Relaxed crystal structures

Sr2NiTeO6 (C2/m), relaxed in r2SCAN:
{"group": "C2/m", "cell": {"a": 9.665, "b": 5.581, "c": 5.632, "beta": 125.54}, "sites": [["Sr", "4i", 0.2503, 0, 0.7482], ["Ni", "2a", 0, 0, 0], ["Te", "2d", 0, 0.5, 0.5], ["O", "4i", 0.2586, 0, 0.2057], ["O", "8j", 0.0277, 0.2575, 0.2876]]}

Sr2CuTeO6 (I4/m), relaxed in HSE06:
{"group": "I4/m", "cell": {"a": 5.41, "c": 8.57}, "sites": [["Sr", "4d", 0, 0.5, 0.25], ["Cu", "2a", 0, 0, 0], ["Te", "2b", 0, 0, 0.5], ["O", "4e", 0, 0, 0.2778], ["O", "8h", 0.3039, 0.2035, 0]]}

Sr2PdTeO6 (P21/c), relaxed in r2SCAN:
{"group": "P2_1/n", "cell": {"a": 5.726, "b": 5.774, "c": 8.086, "beta": 90.1}, "sites": [["Sr", "4e", 0.4927, 0.039, 0.2507], ["Pd", "2a", 0, 0, 0], ["Te", "2d", 0, 0, 0.5], ["O", "4e", -0.0742, -0.0192, 0.2668], ["O", "4e", 0.2271, 0.308, 0.0366], ["O", "4e", 0.3113, -0.2269, 0.0405]]}

Ra2PdTeO6 (C2/m), relaxed in r2SCAN:
{"group": "C2/m", "cell": {"a": 10.43, "b": 5.996, "c": 10.66, "beta": 110.29}, "sites": [["Ra", "4i", 0.1268, 0, 0.3789], ["Ra", "4i", 0.2783, 0, 0.8527], ["Pd", "4i", 0.4116, 0, 0.2176], ["Te", "2a", 0, 0, 0], ["Te", "2d", 0, 0.5, 0.5], ["O", "4i", 0.1986, 0, 0.0793], ["O", "4i", 0.3858, 0, 0.6097], ["O", "8j", 0.008, 0.2263, 0.8725], ["O", "8j", 0.1136, 0.2744, 0.6187]]}

IrTeO6 (R-3), relaxed in r2SCAN:
{"group": "R-3", "cell": {"a": 4.891, "c": 13.075}, "sites": [["Ir", "3a", 0, 0, 0], ["Te", "3b", 0, 0, 0.5], ["O", "18f", 0.0201, 0.3318, 0.0828]]}

Ba8PdTe5O24 (R3m), relaxed in r2SCAN:
{"group": "R3m", "cell": {"a": 5.914, "c": 59.827}, "sites": [["Ba", "3a", 0, 0, 0.9983], ["Ba", "3a", 0, 0, 0.3774], ["Ba", "3a", 0, 0, 0.0881], ["Ba", "3a", 0, 0, 0.7926], ["Ba", "3a", 0, 0, 0.503], ["Ba", "3a", 0, 0, 0.8832], ["Ba", "3a", 0, 0, 0.2598], ["Ba", "3a", 0, 0, 0.6294], ["Pd", "3a", 0, 0, 0.5689], ["Te", "3a", 0, 0, 0.6885], ["Te", "3a", 0, 0, 0.7364], ["Te", "3a", 0, 0, 0.1486], ["Te", "3a", 0, 0, 0.1966], ["Te", "3a", 0, 0, 0.9411], ["O", "9b", 0.5089, -0.5089, 0.0068], ["O", "9b", 0.8097, -0.8097, 0.0463], ["O", "9b", 0.5107, -0.5107, 0.0857], ["O", "9b", 0.1577, -0.1577, 0.1335], ["O", "9b", 0.8575, -0.8575, 0.173], ["O", "9b", 0.1602, -0.1602, 0.2116], ["O", "9b", 0.5139, -0.5139, 0.254], ["O", "9b", 0.8194, -0.8194, 0.2922]]}

K3CuTe2O9 (Cmcm), relaxed in r2SCAN:
{"group": "Cmcm", "cell": {"a": 5.767, "b": 9.88, "c": 13.909}, "sites": [["K", "4c", 0, 0.0148, 0.25], ["K", "8f", 0, 0.3437, 0.0986], ["Cu", "4a", 0, 0, 0], ["Te", "8f", 0, 0.3232, 0.6475], ["O", "4c", 0, 0.5303, 0.25], ["O", "8f", 0, 0.1483, 0.5929], ["O", "8g", 0.217, 0.7471, 0.25], ["O", "16h", 0.244, 0.3989, 0.5773]]}

Ba8PdTe5O24 (R3m), relaxed in r2SCAN:
{"group": "R3m", "cell": {"a": 5.881, "c": 57.755}, "sites": [["Ba", "3a", 0, 0, 0.3385], ["Ba", "3a", 0, 0, 0.7137], ["Ba", "3a", 0, 0, 0.41], ["Ba", "3a", 0, 0, 0.7918], ["Ba", "3a", 0, 0, 0.504], ["Ba", "3a", 0, 0, 0.8684], ["Ba", "3a", 0, 0, 0.5832], ["Ba", "3a", 0, 0, 0.9635], ["Pd", "3a", 0, 0, 0.6502], ["Te", "3a", 0, 0, 0.0242], ["Te", "3a", 0, 0, 0.1009], ["Te", "3a", 0, 0, 0.151], ["Te", "3a", 0, 0, 0.2252], ["Te", "3a", 0, 0, 0.2751], ["O", "9b", -0.1515, 0.1515, 0.0022], ["O", "9b", 0.1604, -0.1604, 0.0408], ["O", "9b", -0.164, 0.164, 0.0869], ["O", "9b", 0.1429, -0.1429, 0.1266], ["O", "9b", -0.1627, 0.1627, 0.166], ["O", "9b", 0.1644, -0.1644, 0.2113], ["O", "9b", -0.1428, 0.1428, 0.2509], ["O", "9b", 0.1599, -0.1599, 0.2913]]}

Ba2PdTeO6 (Fm-3m), relaxed in HSE06:
{"group": "Fm-3m", "cell": {"a": 8.27}, "sites": [["Ba", "8c", 0.25, 0.25, 0.25], ["Pd", "4a", 0, 0, 0], ["Te", "4b", 0.5, 0.5, 0.5], ["O", "24e", 0.2674, 0, 0]]}

Ba8PdTe5O24 (P21/m), relaxed in r2SCAN:
{"group": "P2_1/m", "cell": {"a": 10.239, "b": 5.857, "c": 19.59, "beta": 101.6}, "sites": [["Ba", "2e", 0.4286, 0.25, -0.4284], ["Ba", "2e", -0.1642, 0.25, -0.3079], ["Ba", "2e", 0.5251, 0.25, -0.178], ["Ba", "2e", -0.1063, 0.25, -0.0736], ["Ba", "2e", 0.6016, 0.25, 0.062], ["Ba", "2e", -0.0322, 0.25, 0.2043], ["Ba", "2e", 0.6963, 0.25, 0.3044], ["Ba", "2e", 0.0507, 0.25, 0.4389], ["Pd", "2e", 0.7569, 0.25, 0.4988], ["Te", "2e", 0.1302, 0.25, -0.3712], ["Te", "2e", 0.2069, 0.25, -0.1386], ["Te", "2e", 0.2518, 0.25, 0.012], ["Te", "2e", 0.3245, 0.25, 0.2346], ["Te", "2e", 0.3732, 0.25, 0.3843], ["O", "2e", -0.0435, 0.25, -0.4377], ["O", "4f", 0.19, 0.4834, -0.4321], ["O", "2e", 0.3078, 0.25, -0.3181], ["O", "4f", 0.0645, 0.4917, -0.3215], ["O", "2e", 0.029, 0.25, -0.1845], ["O", "4f", 0.2767, 0.4969, -0.1795], ["O", "2e", 0.3749, 0.25, -0.0608], ["O", "4f", 0.1599, 0.465, -0.0658], ["O", "2e", 0.1002, 0.25, 0.0502], ["O", "4f", 0.3492, 0.4968, 0.0563], ["O", "2e", 0.4744, 0.25, 0.1954], ["O", "4f", 0.2278, 0.498, 0.1933], ["O", "2e", 0.2058, 0.25, 0.3098], ["O", "4f", 0.4207, 0.4652, 0.3135], ["O", "2e", 0.5479, 0.25, 0.4368], ["O", "4f", 0.3101, 0.4897, 0.432]]}

Ba8PdTe5O24 (C2/m), relaxed in r2SCAN:
{"group": "I2/m", "cell": {"a": 10.306, "b": 5.807, "c": 39.203, "beta": 99.6}, "sites": [["Ba", "4i", -0.317, 0, -0.4691], ["Ba", "4i", -0.9097, 0, -0.403], ["Ba", "4i", -0.2081, 0, -0.3353], ["Ba", "4i", -0.8505, 0, -0.2863], ["Ba", "4i", -0.1516, 0, -0.2169], ["Ba", "4i", -0.7879, 0, -0.147], ["Ba", "4i", -0.0661, 0, -0.0977], ["Ba", "4i", -0.7037, 0, -0.0324], ["Pd", "2a", 0, 0, 0], ["Pd", "2c", 0.5, 0.5, 0], ["Te", "4i", -0.62, 0, -0.4387], ["Te", "4i", -0.5382, 0, -0.3216], ["Te", "4i", -0.4989, 0, -0.2466], ["Te", "4i", -0.4345, 0, -0.1356], ["Te", "4i", -0.3886, 0, -0.0615], ["O", "4i", -0.7936, 0, -0.469], ["O", "8j", -0.5713, 0.2383, -0.4719], ["O", "4i", -0.4446, 0, -0.4155], ["O", "8j", -0.6795, 0.2442, -0.4125], ["O", "4i", -0.7134, 0, -0.3433], ["O", "8j", -0.4678, 0.2481, -0.3424], ["O", "4i", -0.374, 0, -0.2834], ["O", "8j", -0.5866, 0.2168, -0.2849], ["O", "4i", -0.6507, 0, -0.227], ["O", "8j", -0.4041, 0.2478, -0.2247], ["O", "4i", -0.2853, 0, -0.1562], ["O", "8j", -0.531, 0.2481, -0.156], ["O", "4i", -0.5546, 0, -0.0971], ["O", "8j", -0.3428, 0.2173, -0.0979], ["O", "4i", -0.2171, 0, -0.0373], ["O", "8j", -0.4539, 0.2422, -0.0374]]}
